Relaxed crystal structures

HgCdTeSe (Cc), relaxed in r2SCAN+rVV10:
{"group": "Cc", "cell": {"a": 8.93, "b": 8.923, "c": 7.744, "beta": 125.12}, "sites": [["Hg", "4a", 0, 0.1278, 0], ["Cd", "4a", 0.0224, 0.3904, 0.4992], ["Te", "4a", 0.1375, 0.1297, 0.7514], ["Se", "4a", 0.1337, 0.3729, 0.2486]]}

Mg5Te4Se (I-4), relaxed in r2SCAN+rVV10:
{"group": "I-4", "cell": {"a": 10.016, "c": 6.33}, "sites": [["Mg", "8g", 0.0944, 0.1902, 0.2334], ["Mg", "2d", 0, 0.5, 0.75], ["Te", "8g", 0.204, 0.3991, 0.0007], ["Se", "2a", 0, 0, 0]]}
